Relaxed structures from a DFT study of Sc on Si's site next to interstitial C in SiC (P63mc); 4H polytype

They can include metastable forms, forms that only their symmetry keeps from distorting, and reference structures, such as a clean host or a free molecule. Many lattices were held, and may come from another functional. Learned potentials proposed many of the starting structures, and made any amorphous part.

A supercell with the defect (49 C, 1 Sc and 47 Si atoms, charge -1), relaxed in r2SCAN:
97
Lattice="9.2337 5.3311 0 -9.2337 5.3311 0 0 5.3311 10.0772" pbc="T T T"
Si 1.552 2.681 0.004
Si -9.216 5.348 0.019
Si -6.145 5.34 0.007
Si 3.083 5.336 0.006
Si 1.569 7.999 0.025
Si -1.536 2.666 0.051
C 1.557 2.676 1.877
C -6.158 5.332 1.894
C -3.102 5.345 1.86
C 0.018 5.344 1.869
C 3.078 5.331 1.894
C 6.15 5.296 1.854
C -4.62 7.993 1.879
C -1.535 7.994 1.866
C 1.546 7.995 1.897
C 4.588 8.004 1.86
C 0.005 10.647 1.879
C -1.547 2.661 1.975
Si 0.065 1.739 2.522
Si -4.617 4.439 2.517
Si 1.536 4.443 2.529
Si 4.609 4.429 2.526
Si -1.544 4.522 2.508
Si -6.149 7.107 2.534
Si -3.081 7.115 2.516
Si 0.003 7.115 2.528
Si 3.07 7.104 2.536
Si 6.067 7.052 2.497
Si -1.541 9.771 2.512
Si 1.544 9.767 2.534
C -1.55 4.735 4.312
C 5.854 6.93 4.279
C 0.24 12.288 4.325
C 1.522 4.434 4.42
C -6.123 7.096 4.421
C -3.098 7.146 4.411
C 0.008 7.146 4.418
C 3.012 7.095 4.42
C -4.663 9.719 4.413
C 1.561 9.739 4.422
C -1.55 9.778 4.409
C 4.621 9.759 4.412
Sc 7.66 7.984 4.69
Si 3.061 5.322 5.031
Si -3.082 5.37 5.02
Si -0.008 5.356 5.043
Si -7.679 7.98 5.041
Si -4.621 7.985 5.039
Si -1.544 8.002 5.03
Si 1.525 7.998 5.042
Si 4.565 7.957 5.018
Si -3.14 10.633 5.018
Si 0.025 10.64 5.026
Si 3.08 10.658 5.031
C 8.402 8.417 6.602
C -1.979 13.06 6.8
C 0.071 5.462 6.947
C -4.583 7.968 6.932
C -1.537 7.994 6.929
C 1.531 8.043 6.935
C 4.523 7.985 6.916
C -3.137 10.581 6.923
C 6.169 10.638 6.927
C -6.156 10.664 6.925
C -0.016 10.679 6.931
C 3.077 10.668 6.925
C 1.678 13.324 6.939
Si -4.633 11.544 7.546
Si -1.525 6.224 7.574
Si 1.582 6.298 7.568
Si -3.076 8.846 7.564
Si -6.075 8.886 7.561
Si -0.012 8.895 7.567
Si 3.048 8.908 7.556
Si 6.031 8.858 7.552
Si -1.626 11.449 7.563
Si 4.621 11.538 7.556
Si 1.545 11.566 7.564
Si 0.342 14.418 7.664
C 3.081 8.9 9.449
C 6.151 8.887 9.433
C -1.534 11.538 9.447
C -4.616 11.557 9.441
C -1.532 6.223 9.473
C 1.557 6.24 9.462
C -6.139 8.899 9.451
C -3.068 8.879 9.467
C -0.002 8.885 9.469
C 1.546 11.561 9.456
C 4.619 11.553 9.451
C 0.052 14.242 9.487
Si -1.527 13.33 10.036
Si -4.616 8.001 10.071
Si 4.617 7.998 10.074
Si -3.085 10.666 10.07
Si 0.011 10.667 10.075
Si 6.157 10.651 10.066

A supercell with the defect (49 C, 1 Sc and 47 Si atoms, charge -1), relaxed in HSE06:
97
Lattice="9.2337 5.3311 0 -9.2337 5.3311 0 0 5.3311 10.0772" pbc="T T T"
Si 1.552 2.682 0.003
Si -9.216 5.348 0.019
Si -6.146 5.34 0.007
Si 3.084 5.337 0.006
Si 1.57 7.998 0.026
Si -1.536 2.666 0.05
C 1.557 2.676 1.876
C -6.159 5.333 1.895
C -3.102 5.345 1.86
C 0.018 5.344 1.869
C 3.078 5.331 1.894
C 6.15 5.295 1.853
C -4.62 7.993 1.88
C -1.535 7.994 1.867
C 1.546 7.995 1.899
C 4.588 8.005 1.859
C 0.005 10.646 1.879
C -1.547 2.661 1.973
Si 0.065 1.739 2.52
Si -4.618 4.439 2.518
Si 1.536 4.443 2.529
Si 4.61 4.429 2.526
Si -1.544 4.523 2.506
Si -6.15 7.107 2.534
Si -3.081 7.115 2.517
Si 0.003 7.114 2.529
Si 3.071 7.104 2.537
Si 6.067 7.052 2.493
Si -1.541 9.77 2.513
Si 1.544 9.767 2.534
C -1.55 4.734 4.311
C 5.854 6.93 4.276
C 0.239 12.288 4.324
C 1.523 4.435 4.42
C -6.123 7.097 4.421
C -3.098 7.146 4.412
C 0.008 7.145 4.419
C 3.012 7.095 4.42
C -4.662 9.719 4.414
C 1.562 9.739 4.423
C -1.55 9.777 4.41
C 4.621 9.76 4.413
Sc 7.658 7.983 4.694
Si 3.062 5.323 5.031
Si -3.083 5.371 5.019
Si -0.008 5.355 5.043
Si -7.679 7.981 5.041
Si -4.622 7.985 5.039
Si -1.544 8.001 5.03
Si 1.525 7.998 5.042
Si 4.565 7.957 5.018
Si -3.139 10.632 5.018
Si 0.026 10.639 5.025
Si 3.08 10.658 5.03
C 8.4 8.416 6.604
C -1.978 13.059 6.797
C 0.071 5.461 6.948
C -4.582 7.968 6.932
C -1.536 7.994 6.929
C 1.531 8.044 6.935
C 4.524 7.985 6.916
C -3.137 10.582 6.923
C 6.169 10.639 6.927
C -6.156 10.663 6.926
C -0.016 10.678 6.932
C 3.077 10.669 6.925
C 1.676 13.325 6.94
Si -4.632 11.544 7.546
Si -1.524 6.225 7.573
Si 1.582 6.299 7.567
Si -3.075 8.846 7.564
Si -6.074 8.886 7.56
Si -0.012 8.895 7.567
Si 3.048 8.908 7.556
Si 6.03 8.859 7.553
Si -1.625 11.447 7.565
Si 4.621 11.538 7.556
Si 1.546 11.566 7.564
Si 0.345 14.419 7.668
C 3.082 8.9 9.449
C 6.152 8.886 9.433
C -1.534 11.538 9.448
C -4.617 11.558 9.441
C -1.532 6.224 9.473
C 1.557 6.24 9.462
C -6.14 8.899 9.45
C -3.068 8.879 9.466
C -0.002 8.885 9.469
C 1.547 11.561 9.455
C 4.619 11.553 9.45
C 0.051 14.241 9.49
Si -1.527 13.33 10.038
Si -4.616 8.001 10.07
Si 4.617 7.998 10.074
Si -3.085 10.666 10.069
Si 0.012 10.666 10.074
Si 6.157 10.651 10.064

A supercell with the defect (49 C, 1 Sc and 47 Si atoms, charge -1), relaxed in PBEsol:
97
Lattice="9.2337 5.3311 0 -9.2337 5.3311 0 0 5.3311 10.0772" pbc="T T T"
Si 1.552 2.682 0.004
Si -9.217 5.347 0.017
Si -6.146 5.34 0.009
Si 3.084 5.336 0.009
Si 1.568 7.998 0.026
Si -1.537 2.666 0.055
C 1.556 2.676 1.878
C -6.16 5.333 1.897
C -3.104 5.346 1.859
C 0.018 5.343 1.87
C 3.078 5.331 1.897
C 6.151 5.293 1.852
C -4.62 7.993 1.881
C -1.536 7.992 1.868
C 1.544 7.994 1.9
C 4.586 8.007 1.859
C 0.003 10.644 1.879
C -1.549 2.661 1.98
Si 0.064 1.738 2.518
Si -4.619 4.44 2.52
Si 1.535 4.443 2.532
Si 4.61 4.43 2.529
Si -1.546 4.523 2.503
Si 6.064 7.05 2.491
Si -6.15 7.108 2.537
Si -3.081 7.114 2.519
Si 0.002 7.113 2.532
Si 3.071 7.104 2.539
Si -1.542 9.769 2.514
Si 1.543 9.767 2.536
C -1.553 4.734 4.313
C 5.851 6.928 4.276
C 0.237 12.287 4.327
C 1.522 4.435 4.423
C -6.128 7.097 4.424
C -3.1 7.144 4.413
C 0.007 7.141 4.421
C 3.012 7.096 4.422
C -4.663 9.719 4.415
C 1.559 9.74 4.424
C -1.552 9.775 4.411
C 4.619 9.76 4.414
Sc 7.658 7.984 4.655
Si 3.063 5.324 5.032
Si -3.088 5.369 5.025
Si -7.684 7.984 5.047
Si -4.624 7.985 5.042
Si -1.545 7.998 5.031
Si 1.524 7.997 5.045
Si 4.566 7.959 5.021
Si -3.137 10.631 5.022
Si 0.02 10.635 5.03
Si 3.077 10.659 5.032
Si -0.008 5.35 5.05
C 8.42 8.427 6.559
C -1.964 13.064 6.77
C 0.071 5.468 6.949
C -4.581 7.968 6.934
C -1.535 7.994 6.929
C 1.533 8.046 6.937
C 4.528 7.985 6.916
C -3.135 10.584 6.924
C 6.17 10.639 6.93
C -6.156 10.664 6.925
C -0.015 10.678 6.934
C 3.078 10.67 6.925
C 1.679 13.321 6.94
Si 6.04 8.859 7.547
Si -4.631 11.545 7.546
Si -1.526 6.226 7.575
Si 1.586 6.3 7.57
Si -3.073 8.847 7.567
Si -6.074 8.888 7.562
Si -0.013 8.895 7.569
Si 3.051 8.91 7.558
Si -1.62 11.453 7.56
Si 4.622 11.538 7.558
Si 1.545 11.564 7.565
Si 0.346 14.422 7.665
C 6.154 8.884 9.43
C -1.533 11.54 9.445
C -4.617 11.558 9.44
C -1.533 6.225 9.474
C 1.557 6.239 9.464
C -6.142 8.9 9.451
C -3.067 8.879 9.468
C -0.003 8.884 9.471
C 3.083 8.9 9.45
C 1.547 11.56 9.456
C 4.619 11.553 9.452
C 0.046 14.237 9.486
Si -1.528 13.329 10.039
Si -4.617 8.001 10.07
Si 4.618 7.998 10.074
Si 6.158 10.649 10.063
Si -3.085 10.667 10.068
Si 0.011 10.666 10.074

A supercell with the defect (49 C, 1 Sc and 47 Si atoms, charge -1), relaxed in RPBE:
97
Lattice="9.2337 5.3311 0 -9.2337 5.3311 0 0 5.3311 10.0772" pbc="T T T"
Si 1.552 2.682 0.003
Si -9.217 5.347 0.017
Si -6.145 5.34 0.009
Si 3.084 5.336 0.008
Si 1.569 7.998 0.026
Si -1.537 2.666 0.054
C 1.556 2.677 1.877
C -6.16 5.333 1.897
C -3.104 5.346 1.859
C 0.019 5.343 1.869
C 3.078 5.331 1.896
C 6.151 5.293 1.852
C -4.62 7.993 1.881
C -1.536 7.993 1.867
C 1.545 7.994 1.9
C 4.586 8.007 1.858
C 0.003 10.644 1.878
C -1.549 2.661 1.977
Si 0.065 1.738 2.517
Si -4.618 4.44 2.519
Si 1.535 4.443 2.531
Si 4.61 4.43 2.528
Si -1.545 4.524 2.502
Si 6.064 7.05 2.49
Si -6.15 7.108 2.537
Si -3.081 7.114 2.519
Si 0.002 7.113 2.532
Si 3.071 7.104 2.539
Si -1.541 9.769 2.514
Si 1.543 9.767 2.536
C -1.552 4.738 4.311
C 5.848 6.927 4.275
C 0.24 12.285 4.325
C 1.522 4.434 4.422
C -6.127 7.097 4.423
C -3.1 7.146 4.412
C 0.007 7.143 4.421
C 3.011 7.095 4.422
C -4.663 9.718 4.415
C 1.56 9.739 4.424
C -1.551 9.777 4.411
C 4.62 9.759 4.414
Sc 7.657 7.983 4.664
Si 3.062 5.323 5.031
Si -3.088 5.37 5.023
Si -0.008 5.351 5.049
Si -7.683 7.983 5.045
Si -4.624 7.985 5.042
Si -1.545 7.999 5.031
Si 1.524 7.997 5.045
Si 4.564 7.959 5.021
Si -3.138 10.63 5.021
Si 0.022 10.635 5.029
Si 3.078 10.659 5.031
C 8.421 8.427 6.571
C -1.967 13.064 6.783
C 0.07 5.469 6.949
C -4.581 7.968 6.934
C -1.536 7.994 6.928
C 1.532 8.046 6.937
C 4.526 7.985 6.916
C -3.136 10.583 6.923
C 6.171 10.639 6.929
C -6.156 10.664 6.925
C -0.015 10.678 6.933
C 3.078 10.669 6.925
C 1.681 13.32 6.94
Si 6.037 8.859 7.549
Si -4.631 11.545 7.547
Si -1.526 6.226 7.575
Si 1.586 6.3 7.57
Si -3.073 8.846 7.567
Si -6.073 8.888 7.562
Si -0.013 8.895 7.569
Si 3.05 8.91 7.558
Si -1.621 11.451 7.561
Si 4.622 11.537 7.558
Si 1.546 11.563 7.565
Si 0.35 14.423 7.668
C 6.153 8.885 9.431
C -1.533 11.539 9.446
C -4.617 11.558 9.44
C -1.533 6.225 9.473
C 1.557 6.239 9.464
C -6.142 8.9 9.451
C -3.067 8.879 9.467
C -0.003 8.884 9.47
C 3.082 8.9 9.45
C 1.546 11.56 9.456
C 4.619 11.553 9.451
C 0.046 14.237 9.488
Si -1.529 13.328 10.038
Si -4.617 8.001 10.069
Si 4.618 7.998 10.074
Si 6.158 10.65 10.063
Si -3.085 10.667 10.068
Si 0.011 10.666 10.074
